Computed properties of Zr6GeSb2 (P-6)

This crystal was derived from Zr6GeSb2 (P-62m; itself a constructed crystal) by rearranging the Ge and Sb atoms into a pattern of space group P-6.

The geometry is from r2SCAN (VASP, 500 eV cutoff) under symmetry constraints. Values from PBEsol (VASP) and the machine-learned potential PET-OMat-S follow a separate relaxation.

Computing times, on virtual CPUs of a shared Intel Xeon server
Method | k-points | One run
r2SCAN (VASP) | 5×5×8 | not given
r2SCAN (GPAW) | 5×5×8 | 20 min on 8 CPUs
PBEsol (VASP) | 5×5×8 | not given
MS0 (VASP) | 5×5×8 | not given
PET-OMat-S | n/a | under 1 s on 1 CPU
One run is the wall time to compute the 9-atom cell from scratch, at fixed geometry with those k-points, plus any analysis of its bands, orbitals and charges, which differs between methods.

The density of states is a broadened average over interpolated bands, and can be 20% or more from the value at the Fermi level itself.

Property | Method and value
Formation energy (eV/atom) | r2SCAN gives −0.724, PBEsol gives −0.692, PET-OMat-S gives −0.627
Volume per atom (Å³) | r2SCAN gives 22.05, PBEsol gives 21.40, PET-OMat-S gives 22.09
Bulk modulus (GPa) | PET-OMat-S gives 111
Density of states at E_F (states/eV per atom) | r2SCAN gives 0.42, PBEsol gives 0.50

It has no band gap in r2SCAN, and the states at the Fermi level are mainly Zr d.

At 0 K, PET-OMat-S finds no imaginary vibration in a supercell of 18 atoms.

The crystal is hexagonal (P-6). Its primitive cell in extended XYZ format, in Å:
9
Lattice="7.5723 0 0 -3.7861 6.5578 0 0 0 3.9962" pbc="T T T"
Sb 0 0 0
Sb 0 4.372 1.998
Zr 5.263 3.839 0
Zr 4.479 0.081 0
Zr 1.616 2.638 0
Zr 6.514 1.682 1.998
Zr 1.986 0.075 1.998
Zr 2.858 4.8 1.998
Ge 3.786 2.186 1.998